Relaxed structures from a DFT study of these cases:
- an O dangling bond (backed by one Si) with added H near the interface of SiO2 on Si(001) (model 4)
- an O dangling bond (backed by one Si) near the interface of SiO2 on Si(001) (model 4)

They can include metastable forms and reference structures, such as a clean host or a free molecule. Learned potentials proposed many of the starting structures, and made any amorphous part.

A periodic cell (H6O109Si165), relaxed in r2SCAN:
280
Lattice="11.5491 0 0 0 11.5491 0 0.6552 -0.0234 34.7783" pbc="T T T"
Si 10.504 0.019 0.233
O 7.771 7.35 0.256
Si 6.177 11.215 0.367
O 9.935 1.509 0.525
Si 6.215 7.725 0.54
Si 1.322 0.007 0.777
Si 1.337 3.958 0.789
O 6.252 1.204 0.898
Si 10.495 4.211 0.925
Si 1.498 7.699 1.049
O 5.555 6.346 1.081
Si 10.652 7.722 1.053
O 9.709 10.768 1.4
O 5.914 3.776 1.667
Si 1.876 1.957 2.018
Si 9.83 2.274 2.008
Si 6.006 9.551 2.024
Si 5.984 2.203 2.17
Si 1.996 5.729 2.226
Si 1.948 9.698 2.158
Si 5.856 5.302 2.293
Si 9.958 5.923 2.349
Si 9.887 9.453 2.366
Si 3.917 1.886 3.332
Si 7.936 1.952 3.445
Si 4.009 9.601 3.352
Si 0.091 1.926 3.53
Si 7.885 5.729 3.479
Si 7.848 9.51 3.517
Si 3.931 5.637 3.578
Si 0.209 9.632 3.735
Si 0.224 5.758 3.76
Si 3.984 7.672 4.793
Si 4.002 11.523 4.755
Si 7.894 11.524 4.787
Si 3.929 3.709 4.883
Si 7.912 3.821 4.88
Si 7.818 7.62 4.894
Si 0.16 0.046 4.965
Si 0.148 3.781 4.984
Si 0.204 7.694 5.047
Si 5.937 11.541 6.142
Si 5.92 3.79 6.179
Si 5.881 7.657 6.212
Si 2.132 11.538 6.242
Si 2.078 3.758 6.315
Si 9.77 3.812 6.308
Si 2.154 7.682 6.308
Si 9.751 7.66 6.27
Si 9.753 11.528 6.257
Si 5.916 9.61 7.542
Si 5.937 1.886 7.569
Si 9.756 1.883 7.643
Si 2.112 5.723 7.625
Si 5.899 5.718 7.559
Si 9.772 5.745 7.633
Si 2.117 9.62 7.635
Si 9.758 9.591 7.608
Si 2.107 1.863 7.671
Si 7.822 5.739 8.94
Si 7.823 9.586 8.94
Si 4.045 1.898 8.991
Si 7.83 1.893 8.981
Si 11.697 1.869 8.987
Si 4.025 5.717 8.985
Si 11.714 5.735 8.964
Si 4.042 9.612 8.99
Si 11.699 9.582 8.96
Si 7.839 3.838 10.324
Si 11.702 3.815 10.333
Si 11.71 7.648 10.326
Si 4.031 7.651 10.33
Si 7.832 7.655 10.308
Si 7.827 11.496 10.307
Si 11.675 11.497 10.336
Si 4.035 3.816 10.371
Si 4.036 11.536 10.356
Si 2.078 3.808 11.696
Si 5.962 3.838 11.738
Si 9.763 3.846 11.688
Si 2.094 7.627 11.681
Si 5.944 7.64 11.716
Si 9.764 7.65 11.667
Si 2.069 11.497 11.66
Si 5.957 11.528 11.721
Si 9.731 11.513 11.68
Si 2.044 1.865 13.017
Si 9.698 1.913 13.022
Si 2.091 9.563 13.003
Si 5.919 9.58 13.039
Si 9.762 9.575 13.014
Si 6.015 1.913 13.08
Si 2.091 5.717 13.09
Si 5.971 5.741 13.141
Si 9.771 5.757 13.09
Si 4.025 1.806 14.283
Si 11.613 1.887 14.333
Si 11.712 9.591 14.333
Si 3.989 9.505 14.387
Si 7.844 9.609 14.371
Si 4.02 5.689 14.473
Si 7.895 5.776 14.548
Si 11.699 5.768 14.454
Si 7.894 1.999 14.565
Si 3.97 3.657 15.685
Si 11.605 3.781 15.728
Si 4.047 11.453 15.665
Si 7.922 11.506 15.742
Si 11.69 11.514 15.674
Si 3.978 7.624 15.824
Si 11.694 7.744 15.783
Si 7.831 7.769 15.821
Si 8 3.942 16.08
Si 2.102 0.281 16.896
Si 2.01 3.359 16.866
Si 5.978 0.046 17.011
Si 9.77 8.134 17.1
Si 9.834 11.253 17.088
O 6.782 4.002 17.212
Si 5.907 7.601 17.171
Si 2.036 7.704 17.175
O 2.041 1.825 17.448
Si 5.429 3.114 17.423
Si 9.958 3.966 17.421
O 5.938 1.582 17.533
O 9.829 9.695 17.627
H 5.942 6.262 17.814
O 1.962 4.322 18.168
O 2.153 10.888 18.21
O 6.064 10.645 18.345
O 9.898 0.709 18.382
O 9.745 7.198 18.44
Si 1.853 5.874 18.598
O 4.629 3.318 18.825
Si 2.438 9.409 18.801
Si 5.589 9.177 18.866
Si 9.835 2.223 18.993
Si 10.355 5.786 18.988
O 4.002 9.248 19.186
O 0.391 6.003 19.302
O 3.127 6.097 19.555
O 8.429 2.383 19.794
O 11.028 2.477 20.08
O 1.637 9.434 20.213
O 6.335 8.811 20.268
H 10.175 9.553 20.321
Si 4.568 2.801 20.363
O 9.656 5.522 20.432
O 6.02 2.234 20.747
O 5.434 6.365 20.708
O 0.894 0.432 20.774
O 3.592 1.584 20.818
Si 3.966 5.716 20.866
Si 7.545 2.414 21.141
O 4.129 4.133 21.169
Si 6.326 7.572 21.317
Si 11.698 1.742 21.356
Si 1.374 10.545 21.371
O 7.829 7.065 21.531
Si 9.288 6.42 21.739
Si 10.354 9.226 21.737
O 7.671 3.814 21.955
O 10.361 7.609 21.951
O 3.114 6.353 22.064
O 8.007 1.263 22.188
O 1.016 2.812 22.225
O 2.726 10.946 22.179
Si 3.619 0.766 22.261
O 11.759 9.869 22.282
O 10.603 1.133 22.365
O 9.091 9.855 22.547
H 4.982 0.375 22.618
O 5.676 7.985 22.737
O 9.284 5.475 23.068
Si 9.271 1.372 23.213
O 3.057 1.779 23.414
Si 8.405 4.148 23.36
Si 1.919 2.923 23.588
Si 2.86 5.983 23.603
O 9.291 2.875 23.831
O 2.552 4.404 23.77
O 1.585 6.881 24.051
Si 8.75 10.234 24.076
O 9.163 0.239 24.349
Si 5.413 7.524 24.262
O 7.17 10.121 24.349
O 4.227 6.423 24.382
O 7.305 4.385 24.538
O 1.041 2.635 24.928
O 6.793 6.912 24.878
O 9.577 9.214 25.002
O 5.06 8.829 25.156
H 5.832 2.881 25.46
Si 0.952 7.083 25.515
Si 7.248 5.569 25.649
Si 6.137 9.972 25.581
O 11.213 6.113 25.731
O 11.988 8.596 25.842
O 5.333 11.339 25.866
O 5.175 2.449 26.012
O 8.692 5.667 26.343
Si 10.483 9.04 26.32
Si 0.933 2.302 26.505
O 2.148 6.597 26.489
Si 5.512 1.097 26.814
O 11.263 1.278 26.771
O 6.164 5.203 26.786
Si 10.081 6.244 26.893
O 7.016 9.523 26.884
O 2.284 1.571 26.99
O 9.909 7.822 27.233
O 10.386 10.397 27.15
O 7.026 1.043 27.377
O 0.72 3.617 27.419
Si 10.654 0.256 27.863
O 2.692 10.688 27.924
Si 2.614 6.603 28.026
O 4.525 1.018 28.108
Si 2.939 0.727 28.188
O 10.582 5.446 28.208
Si 5.74 5.942 28.159
O 4.147 6.143 28.173
O 4.878 9.265 28.226
O 6.577 7.323 28.308
Si 6.452 8.935 28.284
O 9.349 0.959 28.481
O 2.468 8.123 28.538
Si 11.925 4.633 28.629
Si 7.822 1.361 28.739
Si 3.363 9.445 28.703
O 1.635 5.632 28.861
O 7.629 2.929 29.089
O 11.633 11.458 29.094
O 6.183 5.091 29.443
O 7.232 9.569 29.545
O 2.299 1.107 29.646
O 7.254 0.564 30.021
O 11.665 3.899 30.033
Si 6.742 3.759 30.147
Si 0.95 0.464 30.331
O 3.452 9.769 30.267
O 5.455 2.948 30.721
H 7.042 6.924 30.71
Si 7.308 10.669 30.739
O 11.607 1.545 31.127
Si 11.666 3.127 31.447
O 7.671 4.201 31.398
O 1.329 10.811 31.354
O 6.892 7.493 31.469
Si 2.55 9.776 31.592
O 8.678 10.608 31.615
O 6.037 10.551 31.726
O 2.021 8.294 31.996
Si 5.007 2.615 32.248
O 4.361 7.097 32.225
O 4.504 1.096 32.348
O 1.45 3.306 32.324
O 10.447 3.643 32.365
Si 5.917 7.015 32.659
O 3.591 10.239 32.735
Si 4.933 11.134 32.747
O 3.912 3.671 32.771
O 2.19 5.731 32.793
Si 2.873 7.194 32.845
Si 7.191 4.203 32.959
Si 9.217 10.32 33.118
O 6.308 2.863 33.193
Si 2.453 4.178 33.231
O 6.267 5.513 33.154
O 9.535 8.735 33.151
O 10.054 6.12 33.269
O 10.606 11.076 33.542
Si 10.015 4.521 33.664
O 6.151 8.041 33.898
O 8.45 4.17 33.95
Si 9.779 7.477 34.134
O 8.09 10.802 34.188
H 2.74 0.057 34.3
O 5.477 11.11 34.259
O 2.929 7.676 34.382

A periodic cell (H6O109Si165), relaxed in r2SCAN:
280
Lattice="11.5491 0 0 0 11.5491 0 0.6552 -0.0234 34.7783" pbc="T T T"
Si 10.493 0.022 0.225
O 7.764 7.364 0.248
Si 6.165 11.217 0.362
O 9.929 1.514 0.522
Si 6.208 7.733 0.539
Si 1.314 0.01 0.773
Si 1.334 3.959 0.79
O 6.241 1.207 0.893
Si 10.492 4.215 0.923
Si 1.492 7.701 1.048
Si 10.645 7.726 1.045
O 5.555 6.353 1.086
O 9.701 10.77 1.393
O 5.91 3.779 1.667
Si 1.871 1.957 2.017
Si 9.827 2.277 2.006
Si 6.002 9.556 2.023
Si 5.978 2.205 2.167
Si 1.993 5.732 2.225
Si 1.944 9.701 2.154
Si 5.855 5.304 2.294
Si 9.954 5.928 2.345
Si 9.883 9.457 2.361
Si 3.914 1.887 3.331
Si 7.932 1.952 3.442
Si 4.004 9.603 3.35
Si 0.087 1.928 3.529
Si 7.884 5.73 3.479
Si 7.845 9.513 3.514
Si 3.929 5.639 3.578
Si 0.204 9.635 3.731
Si 0.221 5.761 3.758
Si 3.983 7.674 4.792
Si 4 11.524 4.754
Si 7.894 11.526 4.785
Si 3.927 3.711 4.882
Si 7.912 3.822 4.878
Si 7.818 7.622 4.892
Si 0.158 0.048 4.963
Si 0.146 3.784 4.982
Si 0.203 7.697 5.045
Si 5.937 11.542 6.141
Si 5.92 3.79 6.177
Si 5.882 7.658 6.211
Si 2.131 11.539 6.24
Si 2.076 3.759 6.313
Si 9.77 3.812 6.307
Si 2.153 7.683 6.307
Si 9.751 7.661 6.269
Si 9.753 11.529 6.257
Si 5.918 9.61 7.541
Si 5.939 1.887 7.568
Si 9.758 1.883 7.643
Si 2.113 5.723 7.623
Si 5.901 5.719 7.557
Si 9.773 5.745 7.632
Si 2.118 9.62 7.634
Si 9.76 9.591 7.608
Si 2.108 1.864 7.67
Si 7.824 5.738 8.939
Si 7.825 9.585 8.94
Si 4.047 1.898 8.989
Si 7.832 1.893 8.98
Si 11.699 1.869 8.987
Si 4.028 5.716 8.983
Si 11.716 5.734 8.963
Si 4.044 9.611 8.988
Si 11.701 9.582 8.961
Si 7.843 3.837 10.324
Si 11.707 3.814 10.334
Si 11.714 7.646 10.327
Si 4.036 7.65 10.329
Si 7.835 7.654 10.308
Si 7.831 11.496 10.307
Si 11.68 11.496 10.337
Si 4.039 3.815 10.37
Si 4.04 11.536 10.354
Si 2.085 3.806 11.696
Si 5.966 3.837 11.738
Si 9.768 3.844 11.688
Si 2.1 7.624 11.681
Si 5.948 7.638 11.716
Si 9.769 7.647 11.668
Si 2.076 11.495 11.66
Si 5.961 11.527 11.72
Si 9.736 11.512 11.679
Si 2.053 1.863 13.018
Si 9.704 1.911 13.021
Si 2.1 9.56 13.002
Si 5.925 9.579 13.038
Si 9.768 9.573 13.013
Si 6.02 1.911 13.08
Si 2.1 5.714 13.091
Si 5.976 5.738 13.141
Si 9.778 5.755 13.091
Si 4.034 1.801 14.288
Si 11.622 1.884 14.331
Si 11.721 9.588 14.33
Si 3.997 9.502 14.388
Si 7.85 9.608 14.37
Si 4.028 5.685 14.477
Si 7.9 5.772 14.548
Si 11.708 5.765 14.454
Si 7.9 1.997 14.563
Si 3.981 3.651 15.692
Si 11.616 3.777 15.726
Si 4.057 11.446 15.671
Si 7.931 11.505 15.742
Si 11.701 11.511 15.671
Si 3.99 7.622 15.827
Si 11.707 7.743 15.781
Si 7.84 7.767 15.818
Si 8.006 3.937 16.079
Si 2.11 0.274 16.9
Si 2.019 3.352 16.869
Si 5.991 0.039 17.017
Si 9.781 8.133 17.092
Si 9.846 11.251 17.083
O 6.792 3.992 17.216
Si 5.921 7.595 17.174
Si 2.049 7.702 17.177
Si 5.439 3.107 17.433
Si 9.968 3.961 17.416
O 5.942 1.573 17.543
O 2.049 1.818 17.451
O 9.839 9.693 17.621
H 5.957 6.253 17.81
O 1.974 4.316 18.17
O 2.157 10.879 18.214
O 6.088 10.635 18.349
O 9.917 0.705 18.377
O 9.755 7.196 18.43
Si 1.864 5.87 18.595
O 4.644 3.311 18.839
Si 2.455 9.405 18.808
Si 5.61 9.169 18.873
Si 9.838 2.217 18.99
Si 10.365 5.783 18.975
O 4.022 9.248 19.184
O 0.4 6.001 19.292
O 3.134 6.094 19.556
O 8.42 2.364 19.772
O 11.017 2.473 20.094
O 1.674 9.43 20.233
O 6.346 8.803 20.281
H 10.17 9.576 20.315
Si 4.582 2.805 20.381
O 9.665 5.516 20.414
O 0.89 0.416 20.741
O 5.439 6.362 20.71
O 3.6 1.592 20.848
O 6.028 2.237 20.776
Si 3.97 5.718 20.87
Si 7.565 2.411 21.137
O 4.131 4.136 21.18
Si 11.702 1.718 21.349
Si 6.34 7.559 21.326
Si 1.374 10.547 21.374
O 7.84 7.045 21.532
Si 9.308 6.412 21.724
Si 10.35 9.231 21.727
O 7.722 3.814 21.933
O 10.371 7.613 21.92
O 3.113 6.355 22.065
O 8.033 1.258 22.178
O 1.054 2.764 22.218
O 2.696 10.985 22.219
Si 3.628 0.776 22.285
O 11.755 9.87 22.277
O 10.626 1.105 22.374
O 9.084 9.845 22.545
H 4.983 0.358 22.64
O 5.696 7.959 22.752
O 9.339 5.466 23.048
Si 9.288 1.364 23.214
Si 8.445 4.146 23.347
O 3.119 1.813 23.465
Si 1.92 2.921 23.593
Si 2.857 5.984 23.604
O 9.332 2.87 23.814
O 2.54 4.403 23.771
O 1.58 6.875 24.052
Si 8.747 10.227 24.076
O 9.168 0.229 24.347
Si 5.424 7.493 24.277
O 4.224 6.406 24.385
O 7.167 10.118 24.358
O 7.345 4.395 24.5
O 1.04 2.621 24.925
O 6.789 6.884 24.913
O 9.573 9.2 24.995
H 4.548 2.21 25.086
O 5.066 8.801 25.164
Si 0.942 7.064 25.517
Si 6.136 9.946 25.589
Si 7.246 5.517 25.652
O 11.203 6.094 25.728
O 11.982 8.577 25.844
O 5.115 2.361 25.85
O 5.299 11.29 25.882
Si 10.475 9.019 26.316
O 8.685 5.63 26.366
Si 0.915 2.285 26.503
O 2.137 6.57 26.49
Si 5.449 1.087 26.776
O 11.237 1.272 26.761
O 6.165 5.152 26.794
Si 10.072 6.223 26.895
O 7.019 9.522 26.897
O 2.264 1.538 26.975
O 10.388 10.378 27.143
O 9.896 7.803 27.225
O 6.957 1.16 27.338
O 0.719 3.599 27.422
Si 10.62 0.246 27.846
O 2.677 10.667 27.93
Si 2.615 6.58 28.024
O 4.501 1.01 28.106
Si 5.742 5.916 28.15
Si 2.917 0.708 28.188
O 10.591 5.439 28.212
O 4.149 6.12 28.161
O 4.873 9.25 28.229
O 6.572 7.303 28.287
Si 6.448 8.913 28.286
O 9.287 0.926 28.423
O 2.469 8.1 28.535
Si 11.927 4.618 28.633
Si 7.777 1.371 28.706
Si 3.358 9.426 28.704
O 1.644 5.606 28.866
O 7.652 2.928 29.127
O 11.585 11.473 29.096
O 6.183 5.088 29.451
O 2.268 1.099 29.637
O 7.223 9.533 29.557
O 7.204 0.536 29.962
O 11.662 3.883 30.035
Si 6.747 3.763 30.163
Si 0.92 0.459 30.328
O 3.442 9.753 30.267
O 5.461 2.945 30.73
H 7.03 6.902 30.721
Si 7.287 10.664 30.723
O 11.593 1.538 31.144
O 1.308 10.796 31.337
O 7.663 4.217 31.419
Si 11.655 3.122 31.455
O 6.886 7.474 31.479
Si 2.535 9.771 31.587
O 8.658 10.631 31.604
O 6.021 10.552 31.719
O 2.008 8.29 31.998
O 4.35 7.095 32.225
Si 5.002 2.616 32.254
O 1.439 3.301 32.333
O 4.495 1.099 32.351
O 10.436 3.647 32.367
Si 5.903 7.011 32.667
O 3.572 10.245 32.729
Si 4.919 11.133 32.743
O 3.903 3.673 32.766
O 2.179 5.728 32.794
Si 2.862 7.192 32.846
Si 7.179 4.208 32.977
O 9.523 8.744 33.136
Si 9.201 10.331 33.105
O 6.299 2.865 33.205
Si 2.446 4.177 33.232
O 6.247 5.511 33.177
O 10.043 6.126 33.265
O 10.591 11.085 33.534
Si 10.006 4.529 33.665
O 6.136 8.044 33.901
O 8.443 4.177 33.964
Si 9.77 7.489 34.123
O 8.077 10.806 34.18
H 2.733 0.062 34.298
O 5.465 11.106 34.256
O 2.924 7.674 34.381
